Relaxed point defects in SnMgCa2Te4 (R-3m)

Each is one defect in a periodic cell, named by the atoms that it adds and removes. Nearby atoms may have rearranged, and its site needn't be the most stable one. Unless it was free, the lattice is the bulk crystal's, which may come from another functional.

One interstitial Sn atom (Ca14Mg7Sn8Te28, charge +4), loosely relaxed in r2SCAN+rVV10:
57
Lattice="-11.0112 -3.8144 0 -8.809 7.6288 0 -2.2022 -1.2715 -14.5707" pbc="T T T"
Sn -8.809 2.519 -14.566
Sn -15.333 -1.226 -14.546
Sn -15.56 3.699 -13.859
Te -13.2 -2.541 -12.686
Te -10.95 1.211 -12.697
Te -19.925 1.262 -12.71
Te -6.589 1.346 -12.697
Te -13.275 5.044 -12.686
Te -8.804 -2.523 -12.54
Te -15.396 1.255 -12.481
Ca -4.421 0.027 -10.758
Ca -11.056 -3.867 -10.717
Ca -17.715 0.043 -10.699
Ca -13.122 -0.032 -10.707
Ca -8.726 0.041 -10.689
Ca -11.074 3.737 -10.726
Ca -15.417 3.822 -10.452
Te -10.952 -1.3 -8.913
Te -15.425 -1.239 -8.943
Te -8.842 2.556 -8.865
Te -11.049 6.322 -8.921
Te -6.567 -1.218 -8.841
Te -17.666 2.539 -8.843
Te -13.191 2.499 -8.836
Mg -13.218 -2.564 -7.321
Mg -8.784 -2.524 -7.26
Mg -15.439 1.26 -7.271
Mg -6.59 1.294 -7.258
Mg -8.846 5.089 -7.254
Mg -11.019 1.263 -7.246
Mg -13.194 5.084 -7.236
Te -11.001 -3.797 -5.679
Te -13.232 -0.033 -5.689
Te -8.819 0.025 -5.663
Te -6.613 3.805 -5.687
Te -4.385 -0.005 -5.647
Te -15.39 3.825 -5.642
Te -11.032 3.851 -5.617
Ca -11.016 -1.26 -3.894
Ca -17.587 2.524 -3.887
Ca -4.433 2.542 -3.87
Ca -8.807 2.583 -3.857
Ca -6.642 -1.24 -3.844
Ca -13.205 2.479 -3.837
Ca -10.93 6.433 -3.828
Te -13.161 5.115 -2.053
Te -8.85 -2.581 -1.918
Te -10.94 1.232 -1.896
Te -15.42 1.26 -1.888
Te -6.618 1.306 -1.91
Te -2.21 1.389 -1.893
Te -8.765 5.098 -1.891
Sn -4.414 0.49 -0.167
Sn -15.91 3.532 -0.171
Sn -10.567 3.585 -0.159
Sn -8.811 -0.07 -0.013
Sn -0.093 0.049 -0.014

One interstitial Sn atom (Ca14Mg7Sn8Te28, charge +2), loosely relaxed in r2SCAN+rVV10:
57
Lattice="-11.0112 -3.8144 0 -8.809 7.6288 0 -2.2022 -1.2715 -14.5707" pbc="T T T"
Te -13.202 -2.581 -12.773
Te -8.772 -2.504 -12.785
Te -6.609 1.243 -12.774
Te -19.77 1.297 -12.78
Te -15.449 1.271 -12.764
Te -11.101 1.282 -12.809
Te -13.227 5.071 -12.724
Ca -10.915 -3.774 -10.95
Ca -13.257 -0.084 -10.962
Ca -8.899 0.058 -10.962
Ca -10.962 3.805 -10.954
Ca -17.619 -0.008 -10.872
Ca -4.407 0.013 -10.918
Ca -15.46 3.786 -10.932
Te -6.716 -1.218 -9.082
Te -13.199 2.432 -9.093
Te -10.893 6.401 -9.074
Te -15.419 -1.292 -8.986
Te -11.025 -1.261 -9.024
Te -17.593 2.549 -8.981
Te -8.824 2.557 -8.991
Sn -13.219 5.071 -7.921
Mg -13.186 -2.526 -7.375
Mg -8.854 -2.529 -7.388
Mg -15.458 1.211 -7.36
Mg -11.006 1.233 -7.387
Mg -6.643 1.324 -7.372
Mg -8.734 5.09 -7.369
Te -10.982 -3.808 -5.775
Te -13.228 -0.028 -5.773
Te -8.842 0.026 -5.784
Te -15.529 3.76 -5.65
Te -10.895 3.759 -5.651
Te -6.607 3.808 -5.723
Te -4.425 0.135 -5.65
Mg -13.215 5.099 -5.118
Ca -11.005 -1.268 -3.869
Ca -17.659 2.507 -3.778
Ca -8.746 2.518 -3.776
Ca -4.412 2.597 -3.769
Ca -6.865 -1.128 -3.726
Ca -13.206 2.282 -3.739
Ca -10.765 6.512 -3.729
Te -13.222 5.107 -2.241
Te -8.872 -2.568 -1.935
Te -10.968 1.241 -1.931
Te -15.447 1.27 -1.894
Te -6.578 1.31 -1.897
Te -2.176 1.344 -1.932
Te -8.785 5.041 -1.907
Sn -8.795 -0.029 -0.069
Sn -4.371 0.043 -0.076
Sn -15.44 3.836 -0.087
Sn -11.032 3.803 -0.086
Sn -13.198 0.02 -0.035
Sn -6.607 3.813 -0.025
Sn -8.833 7.606 -0.041

One interstitial Sn atom (Ca14Mg7Sn8Te28, charge +3, atomic moments summing to 0.6 μB), loosely relaxed in r2SCAN+rVV10:
57
Lattice="-11.0112 -3.8144 0 -8.809 7.6288 0 -2.2022 -1.2715 -14.5707" pbc="T T T"
Sn -11.006 -1.337 -14.53
Sn -15.344 -1.214 -14.506
Sn -2.303 -1.234 -14.537
Sn -15.576 3.688 -13.95
Te -13.215 -2.534 -12.67
Te -19.901 1.264 -12.7
Te -10.984 1.25 -12.693
Te -6.609 1.293 -12.698
Te -13.197 5.085 -12.627
Te -8.879 -2.505 -12.498
Te -15.392 1.184 -12.46
Ca -11.061 -3.845 -10.706
Ca -17.683 0.017 -10.71
Ca -13.145 -0.034 -10.691
Ca -8.759 0.027 -10.692
Ca -4.408 0.015 -10.745
Ca -11.065 3.765 -10.707
Ca -15.419 3.817 -10.538
Te -15.425 -1.258 -8.917
Te -10.97 -1.28 -8.878
Te -6.578 -1.237 -8.85
Te -17.655 2.534 -8.863
Te -8.824 2.553 -8.88
Te -11.031 6.337 -8.897
Te -13.199 2.513 -8.842
Mg -13.221 -2.553 -7.309
Mg -8.782 -2.53 -7.276
Mg -15.442 1.256 -7.281
Mg -11.015 1.271 -7.254
Mg -6.585 1.293 -7.269
Mg -8.828 5.09 -7.265
Mg -13.192 5.087 -7.244
Te -10.977 -3.787 -5.674
Te -13.232 -0.029 -5.674
Te -8.819 0.029 -5.661
Te -4.392 0.011 -5.671
Te -15.406 3.815 -5.679
Te -11 3.83 -5.655
Te -6.615 3.811 -5.672
Ca -11.013 -1.251 -3.864
Ca -6.638 -1.242 -3.862
Ca -17.582 2.536 -3.861
Ca -13.195 2.494 -3.855
Ca -10.927 6.426 -3.86
Ca -4.431 2.535 -3.845
Ca -8.808 2.576 -3.833
Te -13.164 5.121 -2.227
Te -8.832 -2.561 -1.908
Te -15.414 1.273 -1.888
Te -10.959 1.25 -1.884
Te -6.613 1.293 -1.889
Te -2.205 1.357 -1.893
Te -8.773 5.101 -1.891
Sn -4.391 0.409 -0.158
Sn -15.896 3.549 -0.166
Sn -10.625 3.635 -0.154
Sn -6.608 3.784 -0.002

One interstitial Sn atom (Ca14Mg7Sn8Te28, charge +1, atomic moments summing to 0.5 μB), relaxed in r2SCAN+rVV10:
57
Lattice="-11.0112 -3.8144 0 -8.809 7.6288 0 -2.2022 -1.2715 -14.5707" pbc="T T T"
Te -13.214 -2.626 -12.761
Te -8.753 -2.487 -12.784
Te -11.12 1.312 -12.795
Te -19.783 1.284 -12.746
Te -15.455 1.273 -12.745
Te -6.605 1.252 -12.741
Te -13.218 5.069 -12.748
Ca -10.862 -3.753 -10.964
Ca -13.269 -0.136 -10.977
Ca -8.956 0.101 -10.973
Ca -4.419 -0.037 -10.883
Ca -15.412 3.809 -10.902
Ca -10.998 3.84 -10.904
Ca -17.62 -0.014 -10.847
Te -15.436 -1.332 -8.967
Te -11.045 -1.25 -8.992
Te -6.933 -1.138 -9.047
Te -13.193 2.245 -9.041
Te -17.55 2.544 -8.96
Te -8.833 2.583 -8.965
Te -10.686 6.498 -9.031
Sn -13.219 5.104 -8.547
Mg -8.892 -2.557 -7.343
Mg -13.187 -2.49 -7.345
Mg -15.438 1.207 -7.328
Mg -10.975 1.232 -7.335
Mg -6.657 1.323 -7.341
Mg -8.717 5.089 -7.325
Mg -13.215 5.093 -5.878
Te -10.999 -3.807 -5.701
Te -13.227 -0.013 -5.707
Te -8.827 0.01 -5.716
Te -6.605 3.809 -5.686
Te -4.413 0.154 -5.615
Te -15.542 3.744 -5.612
Te -10.887 3.747 -5.605
Ca -11.006 -1.258 -3.828
Ca -6.727 -1.205 -3.746
Ca -13.209 2.422 -3.74
Ca -17.669 2.513 -3.736
Ca -8.749 2.499 -3.741
Ca -4.39 2.613 -3.728
Ca -10.9 6.433 -3.739
Te -13.226 5.106 -2.09
Te -8.846 -2.544 -1.921
Te -15.431 1.291 -1.879
Te -10.992 1.254 -1.916
Te -6.573 1.281 -1.889
Te -2.161 1.311 -1.923
Te -8.807 5.043 -1.903
Sn -8.816 -0.008 -0.054
Sn -4.353 0.015 -0.085
Sn -11.074 3.817 -0.1
Sn -15.42 3.85 -0.074
Sn -13.208 0.004 -0.024
Sn -6.604 3.817 -0.007
Sn -8.807 7.591 -0.047

Te in place of one Ca atom (Ca13Mg7Sn7Te29, charge -2), loosely relaxed in r2SCAN+rVV10:
56
Lattice="-11.0112 -3.8144 0 -8.809 7.6288 0 -2.2022 -1.2715 -14.5707" pbc="T T T"
Sn -21.913 2.52 -14.55
Sn -17.545 2.557 -14.564
Sn -6.57 -1.27 -14.547
Sn -15.403 -1.256 -14.449
Te -8.821 -2.524 -12.662
Te -11.016 1.262 -12.685
Te -13.2 5.089 -12.663
Te -13.185 -2.566 -12.623
Te -19.807 1.221 -12.592
Te -15.417 1.338 -12.601
Te -6.572 1.252 -12.629
Ca -10.953 -3.831 -10.781
Ca -17.592 -0.019 -10.793
Ca -13.204 -0.023 -10.833
Ca -8.851 0.019 -10.847
Ca -15.418 3.829 -10.797
Ca -11.015 3.788 -10.833
Ca -4.402 -0.02 -10.749
Te -6.751 -1.285 -9.016
Te -15.389 -1.23 -8.952
Te -13.212 2.488 -8.956
Te -10.905 6.299 -8.997
Te -11.017 -1.244 -8.917
Te -17.564 2.495 -8.906
Te -8.826 2.555 -8.931
Mg -13.154 -2.603 -7.296
Mg -8.785 -2.566 -7.263
Mg -15.414 1.236 -7.272
Mg -6.827 1.337 -7.333
Mg -13.094 4.751 -7.294
Mg -10.98 1.264 -7.192
Mg -8.817 5.111 -7.224
Te -4.653 -0.27 -6.409
Te -10.881 -3.791 -5.754
Te -13.238 -0.036 -5.658
Te -10.964 3.742 -5.669
Te -8.801 -0.027 -5.59
Te -15.376 3.77 -5.646
Te -6.575 3.763 -5.629
Te -3.253 -0.105 -4.058
Ca -11.055 -1.37 -3.76
Ca -6.324 -1.189 -3.806
Ca -17.644 2.557 -3.768
Ca -13.162 2.577 -3.752
Ca -8.815 2.563 -3.731
Ca -4.357 2.642 -3.629
Te -8.729 -2.509 -1.941
Te -15.397 1.34 -1.861
Te -11.005 1.253 -1.899
Te -6.618 1.299 -1.863
Te -8.818 5.113 -1.874
Te -13.263 4.976 -1.712
Te -2.057 1.405 -1.565
Sn -6.692 3.899 -0.064
Sn -8.798 -0.011 -0.017
Sn -11.028 3.823 -0.027

Te in place of one Ca atom (Ca13Mg7Sn7Te29, charge -4), loosely relaxed in r2SCAN+rVV10:
56
Lattice="-11.0112 -3.8144 0 -8.809 7.6288 0 -2.2022 -1.2715 -14.5707" pbc="T T T"
Sn -6.581 -1.28 -14.567
Sn -15.379 -1.288 -14.541
Sn -10.986 -1.306 -14.542
Te -8.852 -2.607 -12.699
Te -11.011 1.304 -12.709
Te -6.55 1.253 -12.69
Te -13.232 5.146 -12.664
Te -13.184 -2.562 -12.626
Te -19.938 1.246 -12.56
Te -15.396 1.379 -12.633
Ca -17.618 0.035 -10.894
Ca -8.832 0.01 -10.915
Ca -13.198 0.014 -10.815
Ca -15.421 3.826 -10.77
Ca -11.176 3.865 -10.767
Ca -11.037 -3.827 -10.711
Ca -4.43 0.053 -10.691
Te -6.754 -1.256 -9.109
Te -15.466 -1.116 -9.105
Te -8.92 2.654 -9.117
Te -10.954 -1.226 -9.017
Te -17.609 2.513 -8.951
Te -13.242 2.476 -8.949
Te -11.045 6.403 -8.722
Mg -7.15 1.517 -7.473
Mg -8.69 -2.448 -7.38
Mg -15.39 1.201 -7.382
Mg -11.097 1.096 -7.345
Mg -8.787 5.154 -7.168
Mg -13.327 -3.085 -6.454
Mg -12.774 5.447 -6.435
Te -5.149 0.427 -6.218
Te -10.624 -3.713 -5.756
Te -10.87 3.446 -5.796
Te -13.25 -0.167 -5.678
Te -15.217 3.855 -5.687
Te -8.87 -0.031 -5.621
Te -6.594 3.922 -5.648
Te -2.849 -0.879 -4.161
Ca -6.239 -1.215 -3.856
Ca -11.013 -1.337 -3.755
Ca -4.265 2.157 -3.82
Ca -13.117 2.52 -3.796
Ca -17.506 2.585 -3.763
Ca -8.733 2.559 -3.769
Te -15.344 1.16 -1.996
Te -8.726 -2.496 -1.924
Te -10.956 1.279 -1.905
Te -6.584 1.256 -1.889
Te -8.756 5.117 -1.902
Te -13.332 4.912 -1.685
Te -2.103 1.432 -1.634
Sn -6.672 3.912 -0.11
Sn -15.36 3.71 -0.017
Sn -19.744 3.82 -0.036
Sn -11.021 3.837 -0.032

Te in place of one Ca atom (Ca13Mg7Sn7Te29, charge -3, atomic moments summing to 0.6 μB), loosely relaxed in r2SCAN+rVV10:
56
Lattice="-11.0112 -3.8144 0 -8.809 7.6288 0 -2.2022 -1.2715 -14.5707" pbc="T T T"
Sn -6.579 -1.273 -14.568
Sn -15.383 -1.286 -14.519
Sn -10.985 -1.309 -14.538
Te -8.845 -2.597 -12.686
Te -11.038 1.293 -12.701
Te -6.584 1.258 -12.688
Te -13.236 5.142 -12.661
Te -13.19 -2.557 -12.618
Te -19.923 1.247 -12.587
Te -15.401 1.379 -12.62
Ca -17.631 0.036 -10.886
Ca -8.866 0.007 -10.895
Ca -13.225 0.014 -10.788
Ca -15.424 3.843 -10.758
Ca -11.154 3.852 -10.788
Ca -11.028 -3.832 -10.727
Ca -4.437 0.047 -10.723
Te -6.754 -1.219 -9.072
Te -15.505 -1.149 -9.056
Te -8.923 2.647 -9.074
Te -10.997 -1.252 -8.967
Te -17.605 2.518 -8.936
Te -13.24 2.507 -8.92
Te -11.04 6.394 -8.745
Mg -7.025 1.488 -7.541
Mg -8.695 -2.458 -7.358
Mg -15.396 1.22 -7.36
Mg -11.059 1.134 -7.337
Mg -8.77 5.13 -7.176
Mg -13.204 -2.948 -6.663
Mg -12.805 5.291 -6.616
Te -5.025 0.307 -6.151
Te -10.619 -3.741 -5.742
Te -13.237 -0.149 -5.675
Te -10.86 3.477 -5.75
Te -15.231 3.838 -5.68
Te -6.575 3.871 -5.653
Te -8.837 -0.01 -5.636
Te -2.92 -0.758 -4.284
Ca -10.994 -1.331 -3.757
Ca -6.363 -1.248 -3.821
Ca -4.275 2.239 -3.802
Ca -13.125 2.512 -3.77
Ca -17.515 2.55 -3.749
Ca -8.73 2.553 -3.746
Te -15.355 1.169 -1.962
Te -8.73 -2.51 -1.917
Te -10.955 1.27 -1.888
Te -6.576 1.253 -1.89
Te -8.803 5.133 -1.918
Te -13.31 4.938 -1.711
Te -2.104 1.437 -1.633
Sn -6.691 3.908 -0.09
Sn -15.347 3.734 -0.013
Sn -19.763 3.821 -0.021
Sn -11.032 3.827 -0.029

Ca in place of one Te atom (Ca15Mg7Sn7Te27, charge +2), relaxed in r2SCAN+rVV10:
56
Lattice="-11.0112 -3.8144 0 -8.809 7.6288 0 -2.2022 -1.2715 -14.5707" pbc="T T T"
Sn -7.012 -1.026 -14.28
Sn -13.213 2.069 -14.285
Sn -12.833 -4.902 -14.218
Te -13.21 -2.48 -12.635
Te -8.871 -2.538 -12.634
Te -15.43 1.197 -12.633
Te -10.983 1.223 -12.626
Te -19.723 1.296 -12.588
Te -6.657 1.331 -12.633
Ca -4.407 -0.032 -10.806
Ca -15.395 3.825 -10.803
Ca -11.045 3.846 -10.807
Ca -11.043 -3.795 -10.686
Ca -13.201 0.02 -10.684
Ca -8.808 -0.023 -10.695
Ca -17.605 -0.002 -10.649
Te -15.401 -1.297 -8.894
Te -11.006 -1.26 -8.85
Te -6.584 -1.281 -8.921
Te -17.592 2.571 -8.896
Te -13.226 2.584 -8.916
Te -8.841 2.55 -8.896
Te -11.038 6.349 -8.912
Mg -13.215 -2.541 -7.257
Mg -15.412 1.286 -7.25
Mg -6.612 1.272 -7.258
Mg -13.231 5.09 -7.258
Mg -8.812 5.077 -7.274
Mg -8.791 -2.528 -7.245
Mg -11.021 1.274 -7.249
Te -11.001 -3.829 -5.677
Te -4.415 0.013 -5.663
Te -11.034 3.807 -5.675
Te -6.606 3.805 -5.656
Te -13.212 0.012 -5.647
Te -8.799 0.006 -5.628
Te -15.429 3.828 -5.639
Ca -11.01 6.362 -3.869
Ca -11.016 -1.317 -3.796
Ca -6.569 -1.246 -3.771
Ca -17.628 2.533 -3.781
Ca -4.386 2.545 -3.778
Ca -13.223 2.561 -3.785
Ca -8.84 2.583 -3.797
Te -8.781 -2.538 -1.861
Te -15.418 1.274 -1.872
Te -11.013 1.253 -1.856
Te -2.205 1.278 -1.907
Te -13.208 5.081 -1.931
Te -8.812 5.094 -1.91
Te -6.63 1.321 -1.833
Sn -13.278 -0.104 -0.063
Sn -15.289 3.819 -0.067
Ca -11.032 6.347 -0.096
Sn -8.827 -0.03 -0.037
Sn -6.677 3.932 -0.046

Ca in place of one Te atom (Ca15Mg7Sn7Te27, charge +4), relaxed in r2SCAN+rVV10:
56
Lattice="-11.0112 -3.8144 0 -8.809 7.6288 0 -2.2022 -1.2715 -14.5707" pbc="T T T"
Sn -11.03 -1.273 -14.482
Sn -12.788 -4.862 -14.429
Sn -7.048 -1.022 -14.419
Sn -13.203 2.059 -14.428
Te -15.397 1.239 -12.658
Te -11.009 1.292 -12.655
Te -6.644 1.274 -12.661
Te -8.813 -2.554 -12.642
Te -13.242 -2.546 -12.647
Te -19.793 1.296 -12.647
Ca -11.055 -3.8 -10.707
Ca -17.612 0 -10.71
Ca -13.182 0.028 -10.711
Ca -8.812 -0.045 -10.72
Ca -4.424 0.171 -10.616
Ca -15.552 3.717 -10.631
Ca -10.866 3.745 -10.623
Te -11.002 -1.265 -8.876
Te -6.575 -1.302 -8.948
Te -17.69 2.51 -8.859
Te -8.739 2.479 -8.854
Te -13.212 2.597 -8.949
Te -11.062 6.34 -8.943
Te -15.399 -1.178 -8.848
Mg -13.187 -2.513 -7.262
Mg -8.813 -2.528 -7.256
Mg -11.022 1.239 -7.256
Mg -13.238 5.087 -7.283
Mg -15.424 1.311 -7.203
Mg -6.585 1.277 -7.215
Mg -8.823 5.041 -7.231
Te -11.005 -3.831 -5.691
Te -13.205 0.021 -5.65
Te -4.406 0.027 -5.699
Te -15.439 3.839 -5.659
Te -11.04 3.786 -5.701
Te -8.802 -0.008 -5.621
Te -6.611 3.802 -5.624
Ca -11.013 6.353 -3.953
Ca -11.022 -1.322 -3.844
Ca -6.56 -1.241 -3.834
Ca -17.612 2.537 -3.807
Ca -13.237 2.547 -3.819
Ca -8.854 2.568 -3.839
Ca -4.393 2.561 -3.81
Te -2.212 1.312 -1.951
Te -13.238 5.065 -1.984
Te -8.782 5.07 -1.951
Te -15.411 1.278 -1.871
Te -8.812 -2.521 -1.818
Te -11.003 1.263 -1.809
Te -6.624 1.271 -1.806
Ca -11.032 6.362 -0.311
Sn -13.305 -0.101 -0.042
Sn -15.265 3.789 -0.045
Sn -6.644 3.952 -0.045

Ca in place of one Te atom (Ca15Mg7Sn7Te27, charge -2, atomic moments summing to 0.6 μB), loosely relaxed in r2SCAN+rVV10:
56
Lattice="-11.0112 -3.8144 0 -8.809 7.6288 0 -2.2022 -1.2715 -14.5707" pbc="T T T"
Sn -6.642 -1.315 -14.513
Sn -11.058 -1.238 -14.53
Sn -8.738 2.567 -14.513
Te -15.437 1.278 -12.759
Te -13.252 -2.631 -12.664
Te -8.88 -2.605 -12.691
Te -6.511 1.272 -12.71
Te -11.064 1.373 -12.698
Te -13.194 5.134 -12.658
Te -19.907 1.33 -12.637
Ca -8.802 0.049 -11.031
Ca -13.252 -0.098 -10.943
Ca -17.697 0.063 -10.938
Ca -15.377 3.825 -10.9
Ca -11.286 -3.859 -10.469
Ca -11.102 4.038 -10.512
Ca -4.101 -0.195 -10.3
Te -6.848 -1.241 -9.032
Te -15.641 -1.122 -9.024
Te -10.868 -1.052 -9.048
Te -13.276 2.268 -9.017
Te -8.757 2.457 -9.008
Te -17.513 2.615 -9.002
Mg -13.228 -2.087 -7.83
Mg -13.584 4.847 -7.799
Mg -8.272 4.791 -7.504
Ca -10.95 6.335 -7.468
Mg -8.897 -2.519 -7.309
Mg -6.577 1.18 -7.314
Mg -15.405 1.26 -7.288
Mg -10.98 1.332 -7.311
Te -13.195 -0.008 -5.709
Te -8.813 0.014 -5.667
Te -4.431 -0.007 -5.655
Te -15.43 3.819 -5.723
Te -10.956 -3.803 -5.626
Te -6.51 3.747 -5.609
Te -10.961 3.773 -5.647
Ca -11.011 -1.263 -3.792
Ca -6.603 -1.252 -3.798
Ca -17.599 2.542 -3.786
Ca -8.782 2.539 -3.764
Ca -4.337 2.488 -3.767
Ca -13.204 2.561 -3.83
Ca -11.015 6.351 -3.726
Te -8.806 -2.532 -1.931
Te -15.38 1.251 -1.945
Te -11.002 1.312 -1.936
Te -6.6 1.278 -1.869
Te -2.175 1.267 -1.899
Te -13.251 5.084 -1.922
Te -8.783 5.085 -1.914
Sn -13.143 -0.021 -0.022
Sn -15.478 3.778 -0.025
Sn -11.024 3.893 -0.013
Sn -8.8 7.618 -0.015

Ca in place of one Te atom (Ca15Mg7Sn7Te27, charge -4), relaxed in r2SCAN+rVV10:
56
Lattice="-11.0112 -3.8144 0 -8.809 7.6288 0 -2.2022 -1.2715 -14.5707" pbc="T T T"
Sn -11.139 -1.24 -14.524
Sn -17.733 2.67 -14.539
Sn -3.2 -0.651 -14.357
Sn -13.632 2.853 -14.347
Ca -10.801 4.24 -14.148
Te -8.86 -2.465 -12.726
Te -6.713 1.347 -12.657
Te -15.505 1.353 -12.618
Te -11.026 1.371 -12.628
Sn -13.361 5.148 -12.612
Te -19.685 1.395 -12.383
Te -13.05 -2.3 -12.319
Ca -8.882 0.022 -10.886
Ca -4.438 0.02 -10.938
Ca -15.507 3.912 -10.882
Ca -17.598 0.01 -10.751
Ca -13.244 0.216 -10.76
Ca -10.933 -3.695 -10.727
Ca -11.09 3.916 -10.7
Te -15.431 -1.254 -8.913
Te -11.024 -1.152 -8.853
Te -6.686 -1.186 -8.933
Te -17.618 2.6 -8.853
Te -13.317 2.649 -8.872
Te -8.856 2.562 -8.906
Te -11.055 6.458 -8.872
Mg -13.264 -2.487 -7.286
Mg -8.84 -2.504 -7.288
Mg -15.479 1.3 -7.28
Mg -11.079 1.306 -7.288
Mg -6.702 1.293 -7.329
Mg -8.898 5.137 -7.317
Mg -13.318 5.163 -7.329
Te -6.752 3.858 -5.761
Te -11.097 -3.777 -5.736
Te -13.302 0.038 -5.712
Te -8.862 -0.041 -5.673
Te -4.564 0.021 -5.738
Te -15.459 3.842 -5.664
Te -11.121 3.786 -5.743
Ca -4.629 2.648 -3.9
Ca -11.183 6.316 -3.883
Ca -8.928 2.409 -3.794
Ca -17.705 2.635 -3.792
Ca -11.105 -1.313 -3.739
Ca -6.663 -1.28 -3.706
Ca -13.232 2.52 -3.71
Te -2.54 1.244 -2.362
Te -8.94 5.01 -2.394
Te -11.089 1.16 -1.951
Te -15.531 1.319 -2.003
Te -13.321 5.058 -1.95
Te -8.853 -2.501 -1.908
Te -6.658 1.268 -1.916
Sn -6.28 3.557 -0.207
Sn -13.185 -0.61 -0.035

Ca in place of one Te atom (Ca15Mg7Sn7Te27, charge +3, atomic moments summing to 0.3 μB), relaxed in r2SCAN+rVV10:
56
Lattice="-11.0112 -3.8144 0 -8.809 7.6288 0 -2.2022 -1.2715 -14.5707" pbc="T T T"
Sn -11.026 -1.283 -14.532
Sn -7.042 -1.011 -14.363
Sn -13.212 2.046 -14.379
Sn -12.791 -4.868 -14.348
Te -13.218 -2.514 -12.641
Te -8.843 -2.541 -12.633
Te -15.412 1.215 -12.642
Te -19.757 1.304 -12.619
Te -11.001 1.26 -12.643
Te -6.656 1.307 -12.641
Ca -11.046 -3.797 -10.684
Ca -17.61 0.002 -10.669
Ca -13.191 0.023 -10.688
Ca -8.815 -0.028 -10.698
Ca -4.414 0.032 -10.722
Ca -15.44 3.793 -10.727
Ca -10.985 3.815 -10.721
Te -15.399 -1.26 -8.876
Te -11.004 -1.26 -8.85
Te -6.589 -1.284 -8.912
Te -8.806 2.526 -8.873
Te -17.625 2.553 -8.879
Te -13.221 2.584 -8.908
Te -11.042 6.349 -8.905
Mg -13.204 -2.531 -7.254
Mg -13.235 5.09 -7.261
Mg -8.815 5.065 -7.255
Mg -8.802 -2.528 -7.242
Mg -15.42 1.293 -7.231
Mg -11.02 1.261 -7.244
Mg -6.603 1.274 -7.238
Te -11.002 -3.831 -5.678
Te -4.412 0.017 -5.672
Te -11.038 3.8 -5.68
Te -13.21 0.016 -5.648
Te -8.802 0.001 -5.616
Te -15.434 3.831 -5.642
Te -6.609 3.803 -5.642
Ca -11.011 6.359 -3.901
Ca -11.021 -1.322 -3.818
Ca -6.568 -1.246 -3.794
Ca -17.62 2.529 -3.791
Ca -13.232 2.554 -3.797
Ca -8.844 2.579 -3.816
Ca -4.389 2.556 -3.792
Te -15.414 1.275 -1.865
Te -2.206 1.288 -1.919
Te -13.215 5.075 -1.944
Te -8.802 5.086 -1.92
Te -8.799 -2.536 -1.827
Te -11.007 1.255 -1.829
Te -6.625 1.301 -1.814
Ca -11.031 6.352 -0.146
Sn -13.296 -0.107 -0.044
Sn -15.269 3.8 -0.047
Sn -6.66 3.949 -0.036

Ca in place of one Te atom (Ca15Mg7Sn7Te27, charge +1, atomic moments summing to 0.5 μB), loosely relaxed in r2SCAN+rVV10:
56
Lattice="-11.0112 -3.8144 0 -8.809 7.6288 0 -2.2022 -1.2715 -14.5707" pbc="T T T"
Sn -7.018 -0.995 -14.33
Sn -13.278 2.206 -13.936
Sn -13.087 -4.971 -13.741
Te -8.861 -2.523 -12.651
Te -13.156 -2.37 -12.589
Te -15.513 1.098 -12.558
Te -10.945 1.216 -12.574
Te -19.672 1.299 -12.562
Te -6.641 1.336 -12.641
Ca -4.353 -0.032 -10.857
Ca -15.378 3.775 -10.873
Ca -11.081 3.887 -10.89
Ca -11.005 -3.783 -10.674
Ca -8.782 -0.017 -10.691
Ca -17.633 -0.035 -10.589
Ca -13.201 0.051 -10.627
Te -6.542 -1.305 -8.965
Te -15.403 -1.326 -8.884
Te -17.57 2.576 -8.903
Te -13.214 2.61 -8.914
Te -8.876 2.557 -8.896
Te -11.018 6.357 -8.91
Te -10.984 -1.262 -8.843
Mg -13.215 -2.558 -7.257
Mg -8.762 -2.542 -7.259
Mg -15.408 1.281 -7.259
Mg -11.009 1.278 -7.258
Mg -6.616 1.275 -7.277
Mg -13.227 5.096 -7.267
Mg -8.799 5.076 -7.288
Te -10.995 -3.837 -5.697
Te -13.206 0.004 -5.683
Te -8.772 0 -5.668
Te -4.423 0.001 -5.681
Te -15.416 3.808 -5.657
Te -11.028 3.808 -5.69
Te -6.61 3.81 -5.653
Ca -11.004 6.36 -3.878
Ca -10.985 -1.321 -3.791
Ca -6.583 -1.273 -3.757
Ca -13.197 2.535 -3.784
Ca -4.371 2.541 -3.8
Ca -17.63 2.556 -3.759
Ca -8.857 2.568 -3.791
Te -2.207 1.282 -1.951
Te -13.206 5.061 -1.97
Te -8.762 -2.541 -1.879
Te -11.004 1.197 -1.941
Te -15.415 1.262 -1.877
Te -8.799 5.072 -1.93
Te -6.599 1.338 -1.825
Sn -13.221 -0.072 -0.159
Sn -8.894 -0.041 -0.16
Sn -15.362 3.873 -0.151
Ca -11.048 6.34 -0.229
Sn -6.72 3.959 -0.064
